Relaxed structures: P21/m Pt6Si5(001) on P-421m AgYTe2(100)

6 cells of Pt6Si5(001) on 4 of AgYTe2(100), with [010] along [010]; the film is strained by +1.2% and +0.1% in the plane and −0.3% along its normal. The learned potential PET-MAD placed the film on the substrate, for up to three pairs of terminations. DFT then relaxed up to 6 Å on each side of the interface, with the rest of the substrate held and the rest of the film rigid, and the same atoms of each slab alone.

The interface (28 Ag, 72 Pt, 60 Si, 56 Te and 28 Y atoms), relaxed in r2SCAN+rVV10:
244
Lattice="0 7.1244 0 -18.5349 0 0 0 0 53.76" pbc="T T F"
Te -15.013 2.335 7.168
Te -10.379 2.335 7.168
Te -5.745 2.335 7.168
Te -1.112 2.335 7.168
Y -17.342 3.375 8.761
Y -12.708 3.375 8.761
Y -8.074 3.375 8.761
Y -3.44 3.375 8.761
Ag -14.733 0.658 9.288
Ag -10.1 0.658 9.288
Ag -5.466 0.658 9.288
Ag -0.832 0.658 9.288
Te -15.023 5.102 10.103
Te -10.389 5.102 10.103
Te -5.755 5.102 10.103
Te -1.122 5.102 10.103
Te -17.239 1.523 11.061
Te -12.605 1.523 11.061
Te -7.971 1.523 11.061
Te -3.337 1.523 11.061
Ag -13.945 3.663 12.42
Ag -9.312 3.663 12.42
Ag -4.678 3.663 12.42
Ag -0.044 3.663 12.42
Y -14.875 7.074 12.418
Y -10.242 7.074 12.418
Y -5.608 7.074 12.418
Y -0.974 7.074 12.418
Te -17.211 5.682 13.846
Te -12.577 5.682 13.846
Te -7.944 5.682 13.846
Te -3.31 5.682 13.846
Te -15.225 2.12 14.524
Te -10.591 2.12 14.524
Te -5.958 2.12 14.524
Te -1.324 2.12 14.524
Ag -13.901 0 15.966
Ag -9.267 0 15.966
Ag -4.634 0 15.966
Ag 0 0 15.966
Y -17.598 3.562 15.966
Y -12.964 3.562 15.966
Y -8.33 3.562 15.966
Y -3.696 3.562 15.966
Te -15.225 5.004 17.409
Te -10.591 5.004 17.409
Te -5.958 5.004 17.409
Te -1.324 5.004 17.409
Te -17.211 1.442 18.087
Te -12.577 1.442 18.087
Te -7.944 1.442 18.087
Te -3.31 1.442 18.087
Y -14.838 0 19.529
Y -10.205 0 19.529
Y -5.571 0 19.529
Y -0.937 0 19.529
Ag -13.901 3.562 19.529
Ag -9.267 3.562 19.529
Ag -4.634 3.562 19.529
Ag 0 3.562 19.529
Te -17.211 5.682 20.971
Te -12.577 5.682 20.971
Te -7.944 5.682 20.971
Te -3.31 5.682 20.971
Te -15.225 2.12 21.649
Te -10.591 2.12 21.649
Te -5.958 2.12 21.649
Te -1.324 2.12 21.649
Ag -13.901 0 23.091
Ag -9.267 0 23.091
Ag -4.634 0 23.091
Ag 0 0 23.091
Y -17.598 3.562 23.091
Y -12.964 3.562 23.091
Y -8.33 3.562 23.091
Y -3.696 3.562 23.091
Te -15.225 5.004 24.533
Te -10.591 5.004 24.533
Te -5.958 5.004 24.533
Te -1.324 5.004 24.533
Te -17.211 1.442 25.211
Te -12.577 1.442 25.211
Te -7.944 1.442 25.211
Te -3.31 1.442 25.211
Ag -9.408 3.435 26.511
Ag -13.776 3.613 26.513
Ag -18.339 3.653 26.505
Ag -4.618 3.572 26.641
Y -5.622 0.021 26.701
Y -14.847 7.1 26.705
Y -10.243 7.097 26.671
Y -0.914 7.075 26.691
Te -7.889 5.434 27.894
Te -12.578 5.635 28.014
Te -17.193 5.623 28.083
Te -3.355 5.75 28.194
Te -10.545 2.227 28.774
Te -1.121 2.2 28.799
Te -14.669 2.171 28.898
Te -5.757 2.181 29.017
Ag -8.205 0.733 29.126
Y -17.037 3.35 30.258
Y -3.294 3.657 30.355
Ag -4.002 0.349 30.452
Y -8.438 3.552 30.488
Y -12.639 3.971 30.591
Te -10.335 6.091 30.813
Te -14.98 5.918 31.058
Te -0.54 5.434 31.255
Ag -13.628 1.293 31.396
Ag -1.111 1.254 31.383
Te -6.443 5.572 31.415
Si -11.414 1.493 32.647
Si -17.521 1.458 32.703
Si -5.168 1.636 32.654
Pt -15.622 2.794 32.98
Pt -9.436 2.777 33.02
Si -10.881 4.681 33.006
Si -16.854 4.82 33.021
Pt -3.314 0.224 33.129
Pt -3.365 3.114 33.075
Si -4.509 5.24 33.106
Si -13.353 4.848 33.42
Si -1.936 5.194 33.355
Pt -9.834 6.907 33.368
Si -8.086 5.059 33.457
Pt -15.98 6.992 33.45
Si -7.37 1.524 33.651
Si -13.772 1.401 33.936
Si -1.365 1.595 33.904
Pt -17.691 1.544 35.146
Pt -11.484 1.5 35.117
Pt -5.244 1.557 35.146
Pt -7.657 3.458 35.135
Pt -1.509 3.63 35.116
Pt -13.821 6.487 35.099
Pt -7.656 6.748 35.107
Pt -13.897 3.402 35.216
Pt -17.581 5.155 35.214
Pt -1.529 6.686 35.192
Pt -11.429 5.043 35.272
Pt -5.274 5.094 35.294
Si -16.223 3.338 35.952
Si -9.975 3.286 35.976
Si -3.826 3.356 35.993
Si -16.15 6.885 35.988
Si -9.999 6.863 35.983
Si -3.846 6.861 35.951
Si -6.952 1.524 36.808
Si -13.125 1.541 36.866
Si -0.796 1.526 36.855
Si -13.143 5.074 37.016
Si -7.007 5.08 36.95
Si -0.773 5.116 36.965
Pt -10.786 1.549 37.805
Pt -4.612 1.526 37.839
Pt -16.966 1.551 37.818
Pt -14.512 6.937 37.838
Pt -14.543 3.274 37.89
Pt -8.35 3.257 37.869
Pt -2.152 3.27 37.851
Pt -16.95 5.107 37.879
Pt -10.767 5.105 37.889
Pt -4.606 5.084 37.916
Pt -8.347 6.911 37.851
Pt -2.178 6.922 37.888
Si -18.365 3.314 38.853
Si -12.187 3.314 38.853
Si -6.009 3.314 38.853
Si -18.365 6.876 38.853
Si -12.187 6.876 38.853
Si -6.009 6.876 38.853
Si -15.286 1.518 39.707
Si -9.108 1.518 39.707
Si -2.93 1.518 39.707
Si -15.286 5.08 39.707
Si -9.108 5.08 39.707
Si -2.93 5.08 39.707
Pt -17.684 1.499 40.53
Pt -11.506 1.499 40.53
Pt -5.327 1.499 40.53
Pt -17.684 5.062 40.53
Pt -11.506 5.062 40.53
Pt -5.327 5.062 40.53
Pt -13.831 3.293 40.613
Pt -7.653 3.293 40.613
Pt -1.474 3.293 40.613
Pt -13.831 6.855 40.613
Pt -7.653 6.855 40.613
Pt -1.474 6.855 40.613
Si -17.444 3.299 42.143
Si -11.266 3.299 42.143
Si -5.087 3.299 42.143
Si -17.444 6.861 42.143
Si -11.266 6.861 42.143
Si -5.087 6.861 42.143
Pt -15.565 1.519 42.204
Pt -9.386 1.519 42.204
Pt -3.208 1.519 42.204
Pt -15.565 5.082 42.204
Pt -9.386 5.082 42.204
Pt -3.208 5.082 42.204
Si -14.018 3.299 43.004
Si -7.84 3.299 43.004
Si -1.661 3.299 43.004
Si -14.018 6.862 43.004
Si -7.84 6.862 43.004
Si -1.661 6.862 43.004
Pt -18.24 3.296 44.347
Pt -12.062 3.296 44.347
Pt -5.884 3.296 44.347
Pt -18.24 6.858 44.347
Pt -12.062 6.858 44.347
Pt -5.884 6.858 44.347
Si -16.691 1.514 44.644
Si -10.512 1.514 44.644
Si -4.334 1.514 44.644
Si -16.691 5.076 44.644
Si -10.512 5.076 44.644
Si -4.334 5.076 44.644
Pt -14.343 1.517 44.695
Pt -8.165 1.517 44.695
Pt -1.986 1.517 44.695
Pt -14.343 5.079 44.695
Pt -8.165 5.079 44.695
Pt -1.986 5.079 44.695
Pt -16.054 3.298 46.197
Pt -9.876 3.298 46.197
Pt -3.698 3.298 46.197
Pt -16.054 6.86 46.197
Pt -9.876 6.86 46.197
Pt -3.698 6.86 46.197
Pt -18.382 1.513 46.611
Pt -12.203 1.513 46.611
Pt -6.025 1.513 46.611
Si -13.732 3.295 46.633
Si -7.553 3.295 46.633
Si -1.375 3.295 46.633
Pt -18.382 5.075 46.611
Pt -12.203 5.075 46.611
Pt -6.025 5.075 46.611
Si -13.732 6.857 46.633
Si -7.553 6.857 46.633
Si -1.375 6.857 46.633

The strained slab of P21/m Pt6Si5(001) alone (72 Pt and 60 Si atoms), relaxed in r2SCAN+rVV10:
132
Lattice="0 7.1244 0 -18.5349 0 0 0 0 28" pbc="T T F"
Si -5.457 1.491 7.037
Si -11.399 1.491 7.095
Si -10.608 5.051 7.076
Si -17.869 1.495 7.207
Si -5.274 5.052 7.197
Si -12.943 5.052 7.612
Si -7.78 5.053 7.639
Pt -9.65 3.004 7.687
Pt -3.807 3.072 7.706
Si -2.507 5.053 7.661
Pt -3.809 7.034 7.706
Pt -9.655 7.1 7.69
Si -15.382 5.057 7.752
Pt -15.993 0.147 7.969
Si -13.717 1.495 8.019
Si -7.611 1.492 8.008
Si -1.595 1.493 8.041
Pt -15.991 2.841 7.971
Pt -1.54 3.56 9.288
Pt -1.538 6.544 9.278
Pt -13.674 6.584 9.35
Pt -13.673 3.525 9.357
Pt -17.405 5.056 9.375
Pt -7.579 3.472 9.461
Pt -11.283 5.057 9.521
Pt -7.579 6.635 9.455
Pt -17.886 1.494 9.618
Pt -11.395 1.495 9.552
Pt -5.309 1.492 9.558
Pt -5.183 5.056 9.566
Si -9.898 3.27 10.288
Si -3.792 3.257 10.317
Si -9.898 6.846 10.288
Si -3.79 6.858 10.316
Si -16.226 3.242 10.356
Si -16.229 6.878 10.355
Si -13.124 1.503 11.12
Si -0.696 5.063 11.074
Si -6.972 1.502 11.174
Si -13.073 5.065 11.243
Si -0.876 1.505 11.296
Si -6.897 5.062 11.263
Pt -14.486 3.254 12.129
Pt -14.486 6.882 12.125
Pt -16.923 1.51 12.184
Pt -10.749 1.511 12.193
Pt -4.563 1.511 12.193
Pt -8.312 3.263 12.194
Pt -2.133 3.316 12.161
Pt -16.914 5.072 12.151
Pt -10.739 5.072 12.183
Pt -4.553 5.073 12.205
Pt -2.133 6.821 12.158
Pt -8.312 6.871 12.191
Si -18.338 3.285 13.166
Si -12.16 3.285 13.166
Si -5.982 3.285 13.166
Si -18.338 6.847 13.166
Si -12.16 6.847 13.166
Si -5.982 6.847 13.166
Si -15.259 1.489 14.02
Si -9.081 1.489 14.02
Si -2.903 1.489 14.02
Si -15.259 5.051 14.02
Si -9.081 5.051 14.02
Si -2.903 5.051 14.02
Pt -17.657 1.471 14.843
Pt -11.478 1.471 14.843
Pt -5.3 1.471 14.843
Pt -17.657 5.033 14.843
Pt -11.478 5.033 14.843
Pt -5.3 5.033 14.843
Pt -13.804 3.264 14.926
Pt -7.625 3.264 14.926
Pt -1.447 3.264 14.926
Pt -13.804 6.827 14.926
Pt -7.625 6.827 14.926
Pt -1.447 6.827 14.926
Pt -15.537 1.491 16.517
Pt -9.359 1.491 16.517
Pt -3.181 1.491 16.517
Si -17.417 3.27 16.456
Si -11.238 3.27 16.456
Si -5.06 3.27 16.456
Pt -15.537 5.053 16.517
Pt -9.359 5.053 16.517
Pt -3.181 5.053 16.517
Si -17.417 6.833 16.456
Si -11.238 6.833 16.456
Si -5.06 6.833 16.456
Si -13.991 3.271 17.317
Si -7.812 3.271 17.317
Si -1.634 3.271 17.317
Si -13.991 6.833 17.317
Si -7.812 6.833 17.317
Si -1.634 6.833 17.317
Pt -18.213 3.267 18.66
Pt -12.035 3.267 18.66
Pt -5.857 3.267 18.66
Pt -18.213 6.83 18.66
Pt -12.035 6.83 18.66
Pt -5.857 6.83 18.66
Si -16.664 1.485 18.957
Pt -14.316 1.489 19.008
Si -10.485 1.485 18.957
Pt -8.137 1.489 19.008
Si -4.307 1.485 18.957
Pt -1.959 1.489 19.008
Si -16.664 5.047 18.957
Si -10.485 5.047 18.957
Si -4.307 5.047 18.957
Pt -14.316 5.051 19.008
Pt -8.137 5.051 19.008
Pt -1.959 5.051 19.008
Pt -16.027 3.269 20.51
Pt -9.849 3.269 20.51
Pt -3.671 3.269 20.51
Pt -16.027 6.831 20.51
Pt -9.849 6.831 20.51
Pt -3.671 6.831 20.51
Pt -18.354 1.485 20.924
Pt -12.176 1.485 20.924
Pt -5.998 1.485 20.924
Si -13.704 3.266 20.946
Si -7.526 3.266 20.946
Si -1.348 3.266 20.946
Pt -18.354 5.047 20.924
Pt -12.176 5.047 20.924
Pt -5.998 5.047 20.924
Si -13.704 6.828 20.946
Si -7.526 6.828 20.946
Si -1.348 6.828 20.946
